Relaxed structures: I41/amd Mo2N(001) on F-43m InAs(100)

2 cells of Mo2N(001) on 2 of InAs(100), with [1-10] along [001]; the film is strained by +1.2% and +1.2% in the plane and +0.7% along its normal. The learned potential PET-MAD placed the film on the substrate, for up to three pairs of terminations. DFT then relaxed up to 6 Å on each side of the interface, with the rest of the substrate held and the rest of the film rigid, and the same atoms of each slab alone.

The strained slab of I41/amd Mo2N(001) alone (24 Mo and 12 N atoms), relaxed in r2SCAN+rVV10:
36
Lattice="4.3047 4.3047 0 -4.3047 4.3047 0 0 0 24" pbc="T T F"
N -0.066 2.147 6.824
N -0.066 6.452 6.824
Mo 2.086 2.147 7.096
Mo 2.085 6.452 7.096
Mo -0.074 4.299 7.2
Mo 4.231 4.3 7.2
Mo -2.217 4.301 8.792
Mo 2.087 4.301 8.792
Mo -0.082 2.146 8.975
Mo -0.083 6.449 8.975
N 2.069 2.146 9.097
N 2.069 6.45 9.097
N -2.235 4.299 10.901
N 2.07 4.299 10.901
Mo -0.079 4.297 10.975
Mo 4.225 4.297 10.976
Mo 2.061 2.15 11.183
Mo 2.061 6.454 11.183
Mo -0.081 2.147 12.827
Mo -0.081 6.451 12.827
Mo -2.285 4.301 12.977
Mo 2.019 4.301 12.977
N -0.154 4.298 13.066
N 4.151 4.298 13.066
N -0.156 2.147 14.895
N -0.156 6.452 14.895
Mo 2.03 2.154 15.006
Mo 2.03 6.459 15.006
Mo -0.094 4.3 15.156
Mo 4.211 4.3 15.156
Mo -2.342 4.305 16.825
Mo 1.963 4.305 16.825
Mo -0.041 2.132 16.877
Mo -0.041 6.436 16.877
N 2.107 2.157 17.153
N 2.107 6.461 17.153

The interface (16 As, 16 In, 24 Mo and 12 N atoms), relaxed in r2SCAN+rVV10:
68
Lattice="4.3047 4.3047 0 -4.3047 4.3047 0 0 0 48" pbc="T T F"
In -4.298 4.301 7.051
As -1.806 4.308 7.177
As 1.816 4.307 7.176
In -2.152 2.154 8.776
In 2.153 2.156 8.777
As 0 2.145 10.312
As 0 6.464 10.313
In 0 0 11.822
In 0 4.305 11.822
As -2.152 4.305 13.344
As 2.152 4.305 13.344
In -2.152 2.152 14.866
In 2.152 2.152 14.866
As 0 2.152 16.388
As 0 6.457 16.388
In 0 0 17.91
In 0 4.305 17.91
As -2.152 4.305 19.432
As 2.152 4.305 19.432
In -2.152 2.152 20.953
In 2.152 2.152 20.953
As 0 2.152 22.476
As 0 6.457 22.476
In 0 0 23.997
In 0 4.305 23.997
As -2.125 4.306 25.518
As 2.125 4.306 25.518
In -2.145 2.154 27.082
In 2.146 2.155 27.082
As 0 1.384 28.545
As 0.001 7.175 28.541
In 0 4.276 29.006
N -2.152 6.444 30.874
N 2.151 6.444 30.876
Mo -2.174 4.295 30.988
Mo 2.173 4.293 30.988
Mo -0.001 2.098 31.066
Mo 0 6.453 31.057
Mo -0.001 4.292 32.716
Mo -0.001 8.59 32.727
Mo -2.147 6.41 32.941
Mo 2.145 6.41 32.942
N -2.148 4.247 33.012
N 2.146 4.247 33.012
N -0.001 4.263 34.806
N -0.001 8.568 34.821
Mo -0.002 2.117 34.881
Mo -0.001 6.41 34.875
Mo -2.147 4.25 35.083
Mo 2.148 4.251 35.083
Mo -2.154 6.422 36.737
Mo 2.15 6.422 36.737
Mo 0 4.218 36.888
Mo 0 8.522 36.888
N -0.002 2.044 36.977
N -0.002 6.349 36.977
N -2.154 6.347 38.806
N 2.151 6.347 38.806
Mo -2.147 4.229 38.917
Mo 2.158 4.229 38.917
Mo -0.001 2.104 39.067
Mo -0.001 6.409 39.067
Mo 0.004 4.161 40.736
Mo 0.005 8.466 40.736
Mo 2.136 2.157 40.788
Mo 2.136 6.461 40.788
N -2.144 4.305 41.064
N 2.16 4.305 41.064
